Relaxed point defects in Sr3Pd2O5 (Immm)

Each is one defect in a periodic cell, named by the atoms that it adds and removes. Nearby atoms may have rearranged, and its site needn't be the most stable one. Unless it was free, the lattice is the bulk crystal's, which may come from another functional.

One interstitial Ni atom (NiO45Pd18Sr27, charge +1, atomic moments summing to 1 μB), relaxed in r2SCAN:
91
Lattice="10.5054 0 0 0 12.0619 0 5.2527 6.0309 10.4274" pbc="T T T"
Sr 0.127 8.049 0
Sr 3.595 8.026 0
Sr 7.117 8.037 0.032
O 5.524 10.006 0.002
O 9.038 9.999 0.007
Sr 0.176 12.042 0.003
Sr 7.176 12.044 0.027
O 4.975 3.99 1.834
O 8.502 4.026 1.837
O 1.513 4.007 1.897
Pd 1.747 2.002 2.02
Pd 5.192 2.005 1.988
Pd 8.84 2.059 1.992
Pd 1.752 6.01 2.017
Pd 5.18 5.974 1.98
Pd 8.827 5.998 1.994
Pd 1.783 10.049 2.035
Pd 5.229 10.032 1.999
Pd 8.828 10.051 2.016
O 2.009 12.055 1.969
O 8.975 12.079 2.049
O 1.607 8.032 2.07
O 5.118 8.007 2.109
O 8.614 8.03 2.136
O 5.484 12.049 2.068
Sr 6.937 4.006 3.836
Ni 6.996 10.036 3.779
Sr 3.41 3.996 3.861
Sr 10.477 4.025 3.885
Sr 6.921 7.507 3.907
Sr 3.41 8 3.895
Sr 10.448 8.011 3.903
Sr 3.563 12.071 3.89
Sr 10.599 12.071 3.896
Sr 7.079 12.561 3.898
O 5.124 5.871 4.04
O 5.18 14.152 4.043
O 8.81 14.218 4.049
O 8.759 5.896 4.051
O 12.205 5.996 4.054
O 5.177 10.02 4.068
O 8.802 10.095 4.081
O 12.241 10.061 4.065
O 12.24 14.064 4.054
O 6.974 4.033 6.332
O 6.963 7.944 6.331
O 6.944 12.106 6.326
O 3.451 4.025 6.361
O 10.504 4.027 6.365
O 3.468 8.031 6.352
O 10.462 8.032 6.355
O 3.449 12.024 6.352
O 10.437 12.03 6.354
Sr 12.324 6.018 6.535
Sr 5.18 10.033 6.542
Sr 12.175 10.042 6.538
Sr 5.133 14.092 6.546
Sr 12.16 14.055 6.527
Sr 5.277 5.961 6.563
Sr 8.845 5.986 6.561
Sr 8.656 10.044 6.551
Sr 8.692 14.113 6.554
Pd 6.989 8.001 8.359
Pd 10.497 8.017 8.379
Pd 14.01 8.025 8.377
O 6.817 10.035 8.405
Pd 10.494 12.049 8.38
Pd 6.993 12.069 8.356
Pd 14.009 12.051 8.379
O 6.806 14.075 8.362
O 10.324 14.065 8.378
O 13.797 14.065 8.364
Pd 7.027 16.079 8.371
Pd 10.531 16.077 8.389
Pd 14.015 16.074 8.387
O 7.266 6.011 8.478
O 10.772 6.016 8.457
O 14.243 6.015 8.477
O 10.292 10.033 8.466
O 13.803 10.038 8.469
O 10.755 7.932 10.413
O 14.278 7.945 10.409
O 7.217 7.986 10.404
Sr 8.653 10.034 10.366
Sr 12.171 10.032 10.374
Sr 15.715 10.045 10.368
O 7.247 12.126 10.402
O 10.769 12.152 10.41
O 14.293 12.174 10.408
O 7.28 16.025 10.416
Sr 8.906 18.079 10.418

One interstitial Fe atom (FeO45Pd18Sr27, charge +2, atomic moments summing to 3.9 μB), loosely relaxed in r2SCAN:
91
Lattice="10.5054 0 0 0 12.0619 0 5.2527 6.0309 10.4274" pbc="T T T"
O 1.632 2.002 0.016
O 5.128 2.074 0.014
O 8.663 2.054 0.011
Sr 7.013 3.905 0.047
Sr 0.034 4.002 0.033
Sr 3.485 3.994 0.045
O 1.599 6.047 0
O 5.515 9.958 0.039
O 1.594 10.052 0.004
O 8.552 10.065 0.052
Fe 7.065 9.345 1.106
O 5.599 8.108 1.908
O 8.554 8.105 1.852
O 4.963 12.087 1.913
O 1.941 4.027 2.048
Pd 5.284 6.072 2.027
Pd 8.795 6.071 2.018
O 1.925 8.048 1.973
O 1.53 12.071 1.985
O 8.611 12.089 2.011
Pd 1.751 2.017 2.074
Pd 5.2 2.025 2.078
Pd 8.831 2.023 2.071
O 5.426 4.046 2.065
O 8.947 4.055 2.101
Pd 1.758 6.036 2.052
Pd 1.761 10.063 2.058
Pd 5.031 10.094 2.09
Pd 9.065 10.114 2.107
Sr 3.582 4.047 3.908
Sr 7.098 4.036 3.895
Sr 10.599 4.053 3.92
Sr 3.548 8.017 3.908
Sr 10.599 8.015 3.907
Sr 3.427 12.096 3.913
Sr 6.958 12.088 3.881
Sr 10.498 12.117 3.94
Sr 7.074 7.99 3.963
O 5.331 6.098 4.058
O 8.809 6.119 4.058
O 12.312 6.054 4.092
O 8.907 10.042 4.093
O 12.3 10.038 4.08
O 5.18 10.083 4.077
O 5.269 14.061 4.092
O 8.79 14.069 4.092
O 12.279 14.088 4.106
O 3.536 7.989 6.349
O 7.062 12.047 6.333
O 10.553 12.012 6.343
O 3.579 12.055 6.339
O 3.526 4.029 6.39
O 7.024 4.04 6.353
O 10.497 4.051 6.392
O 7.056 8.04 6.361
O 10.549 7.997 6.351
Sr 5.397 10.044 6.51
Sr 8.875 10.013 6.525
Sr 12.396 10.037 6.532
Sr 8.729 14.092 6.541
Sr 12.267 14.084 6.54
Sr 5.221 6.02 6.554
Sr 8.728 6.02 6.575
Sr 12.223 6.023 6.576
Sr 5.276 14.083 6.553
Pd 10.396 11.972 8.332
Pd 14.153 11.998 8.34
O 10.444 14.027 8.343
Pd 10.489 8.029 8.378
Pd 14.054 8.02 8.373
Pd 7.016 8.056 8.382
O 7.302 10.047 8.426
O 10.805 10.013 8.405
O 14.35 10.007 8.359
Pd 7.034 12.039 8.367
O 14.021 14.037 8.422
Pd 7.023 16.099 8.381
Pd 10.518 16.075 8.412
Pd 14.013 16.083 8.413
O 6.807 6.043 8.459
O 13.794 6.02 8.517
O 6.979 14.072 8.457
O 10.303 6.015 8.557
Sr 12.195 13.391 9.974
Sr 8.582 6.109 10.421
Sr 15.672 6.086 10.417
Sr 12.142 6.215 10.419
O 13.983 11.85 10.404
O 10.248 11.991 10.412
Sr 5.252 14.049 10.39
Sr 8.702 14.043 10.372

One interstitial Fe atom (FeO45Pd18Sr27, charge +4, atomic moments summing to 3.8 μB), loosely relaxed in r2SCAN:
91
Lattice="10.5054 0 0 0 12.0619 0 5.2527 6.0309 10.4274" pbc="T T T"
Sr 0.091 0.035 0.002
Sr 7.122 0.032 0.045
O 8.999 1.993 0.025
Sr 0.143 3.977 0.017
Sr 7.17 3.994 0.015
O 9.01 5.893 0.074
O 9.026 10.182 0.071
O 1.682 8.035 1.769
O 4.946 8.036 1.838
O 8.483 8.036 1.794
Pd 1.78 2.003 2.008
Pd 5.23 2.026 1.998
O 1.983 4.006 2.005
O 5.478 4.019 1.984
Pd 1.764 6.008 1.98
Pd 5.16 6.004 1.97
Pd 1.786 10.063 1.974
Pd 5.171 10.065 1.969
O 1.589 12.063 2.045
O 5.096 12.075 2.049
Pd 8.771 2.005 2.073
Pd 8.754 6.087 2.074
Pd 8.757 9.989 2.071
O 8.913 4.048 2.165
O 8.618 12.025 2.199
Sr 6.646 8.03 3.566
Sr 10.708 8.045 3.608
Sr 3.558 4.008 3.894
Sr 7.017 3.983 3.884
Sr 10.628 3.965 3.893
Sr 3.424 8.036 3.864
Sr 3.422 12.061 3.888
Sr 6.865 12.104 3.895
Sr 10.48 12.106 3.895
O 5.154 6.04 4.008
O 12.217 6.058 4.021
O 5.145 10.023 4.01
O 12.215 10.016 4.02
O 5.222 14.093 4.025
O 12.241 14.067 4.034
O 8.723 14.077 4.089
O 8.678 6.445 4.228
O 8.678 9.624 4.228
Fe 8.656 8.038 5.332
O 7.061 8.02 6.283
O 10.248 8.07 6.3
O 6.884 3.928 6.372
O 3.433 4.015 6.404
O 10.464 3.963 6.371
O 3.457 8.045 6.368
O 3.485 12.051 6.402
O 6.949 12.087 6.371
O 10.54 12.145 6.37
Sr 5.123 6.005 6.506
Sr 12.165 6.02 6.526
Sr 5.319 10.045 6.512
Sr 12.358 10.076 6.521
Sr 5.155 14.062 6.546
Sr 12.206 14.081 6.544
Sr 8.672 14.06 6.551
Sr 8.651 5.633 6.697
Sr 8.847 10.435 6.702
O 6.778 6.016 8.33
O 10.362 6.039 8.357
O 13.802 6.035 8.382
Pd 7.062 8.021 8.373
Pd 14.017 8.043 8.401
Pd 10.441 8.059 8.388
O 7.202 10.035 8.416
O 14.27 10.045 8.42
O 10.752 10.062 8.377
Pd 6.928 12.049 8.41
Pd 14.001 12.047 8.429
Pd 10.57 12.085 8.414
Pd 6.917 16.055 8.419
Pd 10.55 16.076 8.416
Pd 13.997 16.086 8.432
O 6.753 14.05 8.493
O 10.306 14.08 8.467
O 13.812 14.066 8.506
Sr 8.862 6.055 10.423
O 7.28 8.01 10.381
O 10.787 8.025 10.376
Sr 8.898 10.03 10.417
O 7.25 11.943 10.402
O 10.774 11.968 10.41
Sr 8.664 14.056 10.352
Sr 12.161 14.069 10.363
Sr 15.666 14.056 10.397
O 7.289 16.202 10.398
O 10.802 16.188 10.411

One interstitial Fe atom (FeO45Pd18Sr27, atomic moments summing to 1.8 μB), relaxed in r2SCAN:
91
Lattice="10.5054 0 0 0 12.0619 0 5.2527 6.0309 10.4274" pbc="T T T"
Sr 6.913 0.029 -0.001
Sr 10.406 0.023 0.019
O 8.582 2.006 0.018
Sr 6.909 3.983 0.004
Sr 10.403 3.987 0.015
O 8.59 5.908 0.042
O 8.587 10.167 0.044
O 5.388 8.037 1.76
O 9.034 8.035 1.82
O 2.098 8.036 1.853
Pd 1.773 2.01 2.02
Pd 5.218 2.009 2.022
O 1.601 4.021 2.011
O 5.089 4.022 2.032
Pd 1.857 6.013 1.989
Pd 5.244 6.025 1.995
Pd 5.245 10.049 1.992
Pd 1.86 10.059 1.988
O 1.639 12.056 2.01
Pd 8.746 2.007 2.083
O 8.643 4.032 2.141
Pd 8.796 6.078 2.095
Pd 8.793 9.992 2.095
O 8.688 12.041 2.147
O 5.137 12.055 2.05
Sr 6.855 8.036 3.615
Sr 10.871 8.037 3.565
Sr 3.448 3.997 3.886
Sr 6.888 3.962 3.865
Sr 10.499 3.981 3.872
Sr 3.602 8.04 3.874
Sr 3.462 12.074 3.879
Sr 6.915 12.11 3.863
Sr 10.516 12.095 3.871
O 12.368 6.05 4.053
O 5.31 6.072 4.064
O 5.315 10 4.06
O 12.369 10.026 4.051
O 5.245 14.069 4.081
O 8.768 14.071 4.108
O 12.263 14.069 4.082
O 8.866 6.401 4.26
O 8.863 9.667 4.257
Fe 8.891 8.035 5.351
O 7.247 8.033 6.243
O 10.523 8.042 6.233
O 7.004 3.944 6.325
O 10.565 3.96 6.332
O 3.562 8.038 6.35
O 6.998 12.135 6.325
O 10.565 12.111 6.332
O 3.545 4.014 6.365
O 3.545 12.061 6.361
Sr 5.206 6.001 6.544
Sr 12.244 6.011 6.533
Sr 5.197 10.071 6.536
Sr 12.231 10.063 6.531
Sr 5.312 14.073 6.54
Sr 8.84 14.068 6.547
Sr 12.356 14.07 6.55
Sr 8.718 5.642 6.726
Sr 8.709 10.433 6.722
Pd 10.448 8.038 8.349
O 6.88 6.01 8.388
O 10.478 6.01 8.371
O 13.88 6.032 8.399
Pd 7.07 8.038 8.351
Pd 14.037 8.038 8.39
O 13.854 10.042 8.401
O 6.862 10.064 8.38
O 10.445 10.066 8.393
Pd 6.956 12.082 8.395
Pd 10.574 12.076 8.4
Pd 14.035 12.051 8.416
Pd 6.959 16.053 8.395
Pd 10.577 16.059 8.4
Pd 14.037 16.082 8.419
O 7.231 14.067 8.469
O 10.795 14.067 8.502
O 14.243 14.066 8.492
Sr 8.658 6.061 10.419
O 6.841 8.038 10.395
O 10.34 8.029 10.399
Sr 8.657 10.015 10.416
O 10.31 11.938 10.411
O 6.809 11.965 10.411
Sr 5.382 14.067 10.37
Sr 8.882 14.07 10.353
Sr 12.401 14.067 10.396
O 6.807 16.167 10.411
O 10.308 16.208 10.409

One interstitial Fe atom (FeO45Pd18Sr27, charge +1, atomic moments summing to 4.9 μB), loosely relaxed in r2SCAN:
91
Lattice="10.5054 0 0 0 12.0619 0 5.2527 6.0309 10.4274" pbc="T T T"
Sr 3.359 0.072 0.003
O 1.647 1.996 0.018
O 5.139 2.07 0.009
O 8.684 2.059 0.004
Sr 7.018 3.916 0.049
Sr 0.03 4 0.031
Sr 3.493 3.998 0.048
O 1.612 6.05 0.002
O 1.603 10.048 0.005
O 5.507 9.971 0.035
O 8.548 10.061 0.04
Fe 7.062 9.365 1.124
O 5.6 8.106 1.905
O 8.543 8.095 1.856
O 5.024 12.093 1.939
O 1.915 4.027 2.032
Pd 5.29 6.078 2.028
Pd 8.786 6.073 2.02
O 1.919 8.045 1.97
O 1.563 12.068 1.983
O 8.648 12.098 2.013
Pd 1.752 2.016 2.075
Pd 5.196 2.034 2.077
Pd 8.826 2.027 2.072
O 5.391 4.053 2.05
O 8.909 4.057 2.081
Pd 1.754 6.036 2.056
Pd 1.763 10.058 2.061
Pd 5.009 10.087 2.092
Pd 9.082 10.107 2.11
Sr 3.574 4.047 3.902
Sr 7.078 4.031 3.885
Sr 10.574 4.05 3.907
Sr 3.552 8.01 3.906
Sr 10.581 8.011 3.901
Sr 3.439 12.101 3.911
Sr 6.96 12.076 3.865
Sr 10.495 12.119 3.93
Sr 7.071 7.997 3.963
O 12.302 6.049 4.094
O 5.331 6.095 4.076
O 8.8 6.112 4.075
O 8.905 10.031 4.121
O 12.297 10.034 4.082
O 5.174 10.068 4.098
O 5.27 14.067 4.102
O 8.785 14.072 4.102
O 12.276 14.091 4.103
O 3.525 7.986 6.34
O 10.548 7.999 6.341
O 7.055 12.049 6.335
O 10.552 12.018 6.331
O 3.568 12.059 6.328
O 3.52 4.027 6.375
O 7.024 4.039 6.354
O 10.492 4.05 6.376
O 7.051 8.035 6.367
Sr 5.391 10.042 6.514
Sr 8.871 10.015 6.536
Sr 12.389 10.04 6.534
Sr 5.271 14.086 6.547
Sr 8.735 14.088 6.539
Sr 12.267 14.08 6.532
Sr 5.212 6.015 6.562
Sr 8.733 6.02 6.581
Sr 12.222 6.021 6.579
Pd 10.404 11.979 8.33
Pd 14.138 11.999 8.335
O 10.452 14.029 8.347
Pd 10.492 8.03 8.376
Pd 14.043 8.021 8.37
Pd 7.019 8.052 8.386
O 7.285 10.047 8.44
O 10.795 10.015 8.403
O 14.331 10.008 8.352
Pd 7.03 12.041 8.368
O 14.031 14.035 8.418
Pd 7.027 16.096 8.383
Pd 10.52 16.072 8.408
Pd 13.993 16.078 8.409
O 6.82 6.04 8.467
O 13.812 6.02 8.515
O 6.988 14.072 8.461
O 10.321 6.016 8.551
Sr 12.206 13.405 9.984
Sr 15.676 6.083 10.422
Sr 12.159 6.218 10.423
O 14.003 11.864 10.397
O 10.268 11.989 10.405
Sr 5.248 14.046 10.394
Sr 8.714 14.042 10.377

One interstitial Fe atom (FeO45Pd18Sr27, charge +3, atomic moments summing to 2.9 μB), relaxed in r2SCAN:
91
Lattice="10.5054 0 0 0 12.0619 0 5.2527 6.0309 10.4274" pbc="T T T"
Sr 6.883 0.208 0.016
O 1.606 2.003 0.017
O 5.102 2.087 0.022
O 8.65 2.07 0.018
Sr 6.99 3.887 0.047
Sr 0.028 4.003 0.035
O 1.572 6.057 0.002
O 1.544 10.05 0.003
Sr 3.466 3.993 0.052
O 5.648 9.935 0.057
O 8.426 10.036 0.071
Fe 7.069 9.229 1.035
O 8.486 8.13 1.802
O 5.69 8.144 1.876
O 4.939 12.093 1.896
Pd 5.338 6.08 2.01
Pd 8.755 6.069 2.004
O 1.956 8.052 1.973
O 1.514 12.075 1.985
O 8.594 12.103 2.006
Pd 1.74 2.026 2.075
Pd 5.2 2.031 2.083
Pd 8.831 2.041 2.078
O 1.957 4.032 2.069
O 5.428 4.06 2.093
O 8.976 4.076 2.141
Pd 1.76 6.041 2.051
Pd 1.75 10.064 2.051
Pd 5.12 10.121 2.095
Pd 8.989 10.133 2.109
Sr 3.595 4.053 3.919
Sr 7.112 4.051 3.912
Sr 10.623 4.059 3.938
Sr 3.55 8.023 3.916
Sr 10.623 8.014 3.924
Sr 3.421 12.099 3.913
Sr 6.966 12.121 3.908
Sr 10.496 12.121 3.944
O 5.36 6.124 4.037
O 8.811 6.146 4.037
Sr 7.095 8 3.99
O 12.329 6.06 4.087
O 8.918 10.042 4.08
O 12.308 10.039 4.069
O 5.193 10.097 4.072
O 5.277 14.063 4.09
O 8.796 14.08 4.09
O 12.285 14.09 4.098
O 3.586 12.044 6.339
O 10.555 11.997 6.344
O 7.072 12.051 6.344
O 3.53 4.037 6.417
O 7.029 4.048 6.365
O 10.501 4.061 6.417
O 3.544 7.98 6.357
O 7.06 8.039 6.372
O 10.548 7.98 6.363
Sr 5.226 6.025 6.55
Sr 5.417 10.049 6.504
Sr 8.886 10.003 6.52
Sr 12.405 10.022 6.519
Sr 8.725 14.095 6.535
Sr 12.268 14.054 6.51
Sr 8.735 6.022 6.578
Sr 12.237 6.048 6.567
Sr 5.272 14.084 6.551
O 14.38 9.994 8.344
Pd 10.372 11.953 8.32
Pd 14.163 11.977 8.328
O 10.433 14.019 8.326
Pd 10.491 8.013 8.386
Pd 14.043 8.018 8.375
Pd 7.01 8.061 8.385
O 7.317 10.049 8.424
O 10.803 9.999 8.398
Pd 7.034 12.038 8.371
O 14.024 14.026 8.421
Pd 7.011 16.104 8.387
Pd 10.596 16.063 8.415
Pd 13.94 16.071 8.414
O 6.797 6.047 8.461
O 6.964 14.075 8.453
O 10.305 5.996 8.591
O 13.782 6.012 8.562
Sr 12.187 13.308 9.902
Sr 8.557 6.131 10.423
Sr 15.668 6.103 10.418
O 13.964 11.804 10.397
O 10.204 11.999 10.411
Sr 5.245 14.04 10.376
Sr 8.68 14.037 10.359

One interstitial N atom (NO45Pd18Sr27, charge -1), loosely relaxed in r2SCAN:
91
Lattice="10.5054 0 0 0 12.0619 0 5.2527 6.0309 10.4274" pbc="T T T"
N 1.826 1.807 -0.001
O 3.159 1.992 -0.001
O 5.861 2.035 -0.001
Sr 0.067 4.126 0
Sr 7.041 11.978 0.002
Sr 10.493 11.96 0
O 1.909 4.042 1.912
O 5.108 12.05 1.946
Pd 5.37 2.005 1.973
Pd 8.769 2.01 2.024
Pd 1.522 2.05 1.971
O 5.341 4.046 1.952
O 8.901 4.034 1.994
Pd 1.682 6.022 2.049
Pd 5.328 6.068 2.05
O 8.585 8.046 2.021
O 1.651 12.028 2.022
O 8.603 12.057 1.976
Pd 8.742 6.044 2.065
O 1.589 8.019 2.084
O 5.02 8.052 2.064
Pd 1.633 10.032 2.062
Pd 5.304 10.042 2.053
Pd 8.764 10.051 2.068
Sr 3.509 3.997 3.825
Sr 3.415 12.099 3.819
Sr 7.011 4.023 3.87
Sr 10.52 4.03 3.895
Sr 3.381 8.046 3.899
Sr 10.417 8.037 3.926
Sr 6.923 8.054 3.917
Sr 6.935 12.067 3.869
Sr 10.446 12.074 3.892
O 5.198 14.068 4.024
O 5.219 6.029 4.066
O 8.704 6.037 4.096
O 12.195 6.002 4.09
O 5.21 10.071 4.068
O 8.71 10.059 4.095
O 12.176 10.061 4.107
O 8.69 14.072 4.062
O 12.174 14.095 4.084
O 3.451 4.03 6.329
O 6.916 4.033 6.317
O 6.916 8.064 6.344
O 6.934 12.037 6.333
O 3.446 12.071 6.327
O 10.466 4.042 6.356
O 3.433 8.044 6.363
O 10.443 8.039 6.402
O 10.471 12.061 6.358
Sr 5.187 6.045 6.534
Sr 5.265 10.061 6.528
Sr 5.177 14.069 6.504
Sr 8.648 14.08 6.526
Sr 12.188 14.083 6.512
Sr 12.183 6.041 6.553
Sr 8.665 6.068 6.603
Sr 8.757 10.03 6.599
Sr 12.261 10.054 6.554
O 6.881 14.053 8.342
O 6.9 5.999 8.403
O 13.848 6.029 8.449
Pd 14.021 8.043 8.4
O 14.149 10.066 8.431
Pd 6.927 12.054 8.374
Pd 10.581 12.098 8.373
Pd 13.987 12.073 8.356
O 10.289 14.085 8.359
O 13.89 14.078 8.418
Pd 6.877 16.067 8.361
Pd 10.56 16.076 8.371
Pd 14.007 16.086 8.354
O 10.353 6.02 8.477
Pd 10.621 8.035 8.454
Pd 6.771 8.083 8.457
O 7.157 10.075 8.509
O 10.589 10.077 8.472
O 14.357 8.059 10.426
Sr 12.405 10.122 10.425
Sr 8.915 10.357 10.425
O 14.168 12.093 10.425
O 7.103 12.168 10.425
O 10.74 12.169 10.425
Sr 5.269 14.063 10.421
Sr 8.747 14.082 10.42
Sr 12.32 14.086 10.423
O 7.041 15.966 10.424
O 10.658 15.978 10.426
O 14.131 16.029 10.425
Sr 8.767 17.746 10.425

One interstitial N atom (NO45Pd18Sr27, charge +1), loosely relaxed in r2SCAN:
91
Lattice="10.5054 0 0 0 12.0619 0 5.2527 6.0309 10.4274" pbc="T T T"
Sr 3.559 4.138 0.016
O 1.716 6.04 0.002
Sr 3.654 11.831 0.028
O 1.214 2.192 0.305
O 1.809 12.093 1.903
Pd 5.253 1.996 2.04
Pd 8.814 2.012 2.047
O 1.881 4.03 2.031
O 5.305 4.011 1.975
O 8.777 4.026 1.96
Pd 5.308 6.03 2.045
O 5.162 8.031 1.953
O 8.79 8.043 1.97
O 1.742 8.061 1.993
O 5.31 12.044 1.971
O 8.776 12.06 1.962
Pd 1.733 6.034 2.074
Pd 8.74 6.037 2.051
Pd 5.31 10.029 2.057
Pd 8.751 10.049 2.051
Pd 1.729 10.086 2.056
Pd 1.589 2.022 2.217
Sr 7.008 8.039 3.843
Sr 3.556 4.022 3.887
Sr 7.029 3.992 3.856
Sr 10.511 4.062 3.899
Sr 3.493 8.046 3.863
Sr 10.509 8.045 3.872
Sr 10.506 12.03 3.898
Sr 3.527 12.055 3.869
Sr 7.028 12.073 3.861
O 5.279 6.029 4.053
O 8.774 6.021 4.065
O 12.255 6.042 4.091
O 5.263 10.049 4.071
O 8.773 10.063 4.069
O 12.255 10.077 4.076
O 5.28 14.056 4.06
O 8.796 14.072 4.07
O 12.326 14.048 4.173
O 6.995 8.064 6.241
O 3.515 4.014 6.339
O 7.048 3.983 6.319
O 10.518 4.019 6.338
O 10.511 8.037 6.344
O 3.517 8.057 6.34
O 7.053 12.04 6.339
O 3.53 12.053 6.336
O 10.526 12.05 6.347
Sr 5.218 6.021 6.498
Sr 8.759 5.995 6.508
Sr 5.263 10.052 6.536
Sr 8.788 10.08 6.514
Sr 5.291 14.062 6.543
Sr 8.777 14.064 6.545
Sr 12.254 6.048 6.553
Sr 12.27 10.039 6.552
Sr 12.275 14.067 6.568
Pd 7.236 8.044 8.234
O 6.886 5.997 8.293
Pd 7.058 16.07 8.341
O 10.48 6.016 8.441
O 13.948 6.033 8.423
Pd 10.485 8.032 8.362
Pd 14.059 8.049 8.365
O 10.517 10.045 8.436
Pd 7.068 12.04 8.362
Pd 10.55 12.06 8.364
Pd 13.993 12.072 8.351
O 7.005 14.053 8.435
O 14.104 14.074 8.438
Pd 10.554 16.065 8.352
Pd 14.002 16.078 8.353
O 6.936 10.039 8.48
O 13.974 10.058 8.461
O 10.482 14.063 8.46
N 7.464 7.805 10.036
Sr 12.285 6.041 10.414
O 10.473 8.041 10.418
O 14 8.017 10.417
Sr 12.244 10.021 10.416
Sr 15.628 10.278 10.394
O 10.449 12.04 10.417
O 13.883 12.093 10.416
Sr 5.265 14.084 10.418
Sr 8.746 14.056 10.421
Sr 12.265 14.077 10.415
O 10.625 16.041 10.419
O 7.018 16.078 10.413
O 14.027 16.08 10.418
Sr 15.7 17.958 10.382

One interstitial N atom (NO45Pd18Sr27, atomic moments summing to 0.8 μB), loosely relaxed in r2SCAN:
91
Lattice="10.5054 0 0 0 12.0619 0 5.2527 6.0309 10.4274" pbc="T T T"
Sr 0.057 4.142 0
Sr 7.153 4.082 -0.001
Sr 3.585 11.726 0
Sr 7.074 11.988 0.002
Sr 10.495 11.954 0.001
O 1.908 4.031 1.921
O 5.368 4.048 1.944
O 1.75 12.043 1.923
Pd 1.524 2.019 2.01
Pd 5.367 2.009 1.976
Pd 8.774 2.014 2.025
O 8.911 4.039 1.979
O 5.169 12.042 1.959
O 8.677 12.049 1.976
Pd 1.689 6.027 2.05
Pd 8.745 6.05 2.066
Pd 5.314 6.069 2.057
O 1.479 8.029 2.107
O 4.972 8.047 2.068
O 8.48 8.04 2.061
Pd 1.651 10.035 2.051
Pd 5.306 10.026 2.055
Pd 8.759 10.028 2.067
Sr 3.517 4.005 3.823
Sr 3.45 12.084 3.813
Sr 7.014 4.023 3.869
Sr 10.508 4.039 3.897
Sr 3.357 8.042 3.912
Sr 6.884 8.045 3.935
Sr 10.371 8.034 3.947
Sr 6.956 12.065 3.86
Sr 10.447 12.054 3.886
O 5.197 14.073 4.02
O 5.206 6.022 4.076
O 8.698 6.028 4.101
O 12.196 5.999 4.082
O 5.205 10.066 4.07
O 8.701 10.056 4.098
O 12.175 10.08 4.079
O 8.693 14.074 4.058
O 12.165 14.073 4.054
O 3.451 4.027 6.327
O 6.918 4.052 6.345
O 6.938 12.029 6.341
O 3.444 12.06 6.322
O 10.456 12.054 6.348
O 10.458 4.039 6.354
O 3.436 8.046 6.367
O 6.907 8.044 6.372
O 10.446 8.044 6.404
Sr 5.19 6.027 6.538
Sr 5.252 10.069 6.527
Sr 5.127 14.063 6.48
Sr 8.615 14.074 6.513
Sr 12.145 14.077 6.494
Sr 12.204 6.037 6.563
Sr 8.699 6.055 6.61
Sr 8.769 10.035 6.601
Sr 12.263 10.055 6.554
O 6.75 14.062 8.315
O 13.916 6.02 8.449
Pd 6.772 8.05 8.416
Pd 10.619 8.041 8.449
Pd 14.027 8.046 8.4
Pd 6.937 12.056 8.373
Pd 10.566 12.1 8.366
Pd 13.998 12.079 8.356
O 10.237 14.08 8.351
O 13.748 14.072 8.365
Pd 6.899 16.071 8.372
Pd 10.56 16.062 8.368
Pd 14.013 16.063 8.356
O 7.001 6.014 8.504
O 10.411 6.014 8.467
O 7.158 10.062 8.503
O 10.62 10.08 8.483
O 14.162 10.07 8.451
N 7.058 8.029 10.426
O 14.366 8.049 10.426
O 8.379 8.052 10.425
O 11.096 8.05 10.426
Sr 8.933 10.375 10.426
O 14.169 12.12 10.426
O 7.129 12.18 10.425
O 10.728 12.166 10.425
Sr 5.264 14.064 10.421
Sr 8.764 14.074 10.42
Sr 12.3 14.081 10.423
O 7.099 15.944 10.425
O 10.677 15.985 10.425
O 14.164 16.019 10.425
